Relaxed structures: Fm-3m RbCl(100) on Imm2 SrSi6N8(100)

2 cells of RbCl(100) on 1 of SrSi6N8(100), with [011] along [001]; the film is strained by +3.7% and +0.0% in the plane and −0.2% along its normal. The learned potential PET-MAD placed the film on the substrate, for up to three pairs of terminations. DFT then relaxed up to 6 Å on each side of the interface, with the rest of the substrate held and the rest of the film rigid, and the same atoms of each slab alone.

The interface (12 Cl, 40 N, 12 Rb, 30 Si and 5 Sr atoms), relaxed in r2SCAN+rVV10:
99
Lattice="4.8067 0 0 0 9.2684 0 0 0 51.2" pbc="T T F"
N 0.351 4.637 6.784
N 3.149 2.546 7.603
Si 4.588 3.321 7.577
Si 4.583 5.946 7.583
N 3.149 6.727 7.603
Si 2.374 3.364 8.879
Si 2.373 5.908 8.879
N 0.699 2.849 8.965
N 0.699 6.42 8.969
Sr 4.745 9.264 9.242
N 3.056 2.812 10.423
N 3.057 6.452 10.425
Si 4.763 3.138 10.571
Si 4.765 6.125 10.573
N 2.616 9.266 10.603
N 0.305 4.631 11.227
Si 2.351 1.507 11.319
Si 2.351 7.758 11.319
N 0.641 1.814 11.475
N 0.641 7.451 11.478
Si 4.715 1.177 12.913
N 3.054 1.702 12.913
Sr 2.403 4.634 12.913
N 3.054 7.567 12.913
Si 4.715 8.091 12.913
N 0.646 1.829 14.344
N 0.646 7.439 14.344
Si 2.349 1.487 14.513
Si 2.349 7.781 14.513
N 0.268 4.634 14.551
N 2.671 0 15.207
Si 4.753 3.147 15.245
Si 4.753 6.121 15.245
N 3.05 2.805 15.413
N 3.05 6.463 15.413
Sr 0 0 16.845
N 0.65 2.933 16.845
Si 2.312 3.457 16.845
Si 2.312 5.812 16.845
N 0.65 6.336 16.845
N 3.05 2.805 18.276
N 3.05 6.463 18.276
Si 4.753 3.147 18.445
Si 4.753 6.121 18.445
N 2.671 0 18.482
N 0.268 4.634 19.139
Si 2.349 1.487 19.176
Si 2.349 7.781 19.176
N 0.646 1.829 19.345
N 0.646 7.439 19.345
Si 4.715 1.177 20.776
N 3.054 1.702 20.776
Sr 2.403 4.634 20.776
N 3.054 7.567 20.776
Si 4.715 8.091 20.776
N 0.64 1.813 22.214
N 0.639 7.454 22.215
Si 2.357 1.518 22.379
Si 2.357 7.75 22.379
N 0.321 4.634 22.483
N 2.63 0 23.086
Si 4.761 3.143 23.147
Si 4.761 6.124 23.149
N 3.05 2.829 23.259
N 3.05 6.439 23.26
Sr 0.071 0 24.315
N 0.681 2.807 24.729
N 0.682 6.458 24.731
Si 2.338 3.393 24.799
Si 2.339 5.872 24.8
N 3.083 2.589 26.084
N 3.084 6.673 26.087
Si 4.632 3.163 26.219
Si 4.633 6.098 26.222
N 0.213 4.629 26.864
Rb 2.893 9.255 27.684
Cl 0.521 1.895 27.972
Cl 0.52 7.354 27.983
Rb 2.506 4.627 28.348
Cl 2.754 9.133 31.243
Rb 0.347 2.15 31.326
Rb 0.344 6.851 31.324
Cl 2.764 4.495 31.483
Cl 0.35 2.173 34.61
Rb 2.753 4.49 34.61
Cl 0.35 6.807 34.61
Rb 2.753 9.124 34.61
Rb 0.35 2.173 37.879
Cl 2.753 4.49 37.879
Rb 0.35 6.807 37.879
Cl 2.753 9.124 37.879
Cl 0.344 2.173 41.159
Rb 2.764 4.499 41.154
Cl 0.344 6.807 41.159
Rb 2.764 9.133 41.154
Rb 0.349 2.173 44.406
Cl 2.751 4.488 44.409
Rb 0.349 6.807 44.406
Cl 2.751 9.123 44.409

The strained slab of Fm-3m RbCl(100) alone (12 Cl and 12 Rb atoms), relaxed in r2SCAN+rVV10:
24
Lattice="4.8067 0 0 0 9.2684 0 0 0 30.24" pbc="T T F"
Cl 0.347 2.149 6.956
Rb 2.751 4.465 6.955
Cl 0.347 6.783 6.956
Rb 2.751 9.099 6.955
Rb 0.349 2.147 10.216
Cl 2.751 4.465 10.207
Rb 0.349 6.781 10.216
Cl 2.751 9.1 10.207
Cl 0.349 2.146 13.486
Rb 2.752 4.463 13.486
Cl 0.349 6.781 13.486
Rb 2.752 9.098 13.486
Rb 0.349 2.146 16.756
Cl 2.752 4.463 16.756
Rb 0.349 6.781 16.756
Cl 2.752 9.098 16.756
Cl 0.343 2.146 20.035
Rb 2.764 4.472 20.03
Cl 0.343 6.78 20.035
Rb 2.764 9.107 20.03
Rb 0.348 2.147 23.282
Cl 2.75 4.462 23.285
Rb 0.348 6.781 23.282
Cl 2.75 9.096 23.285
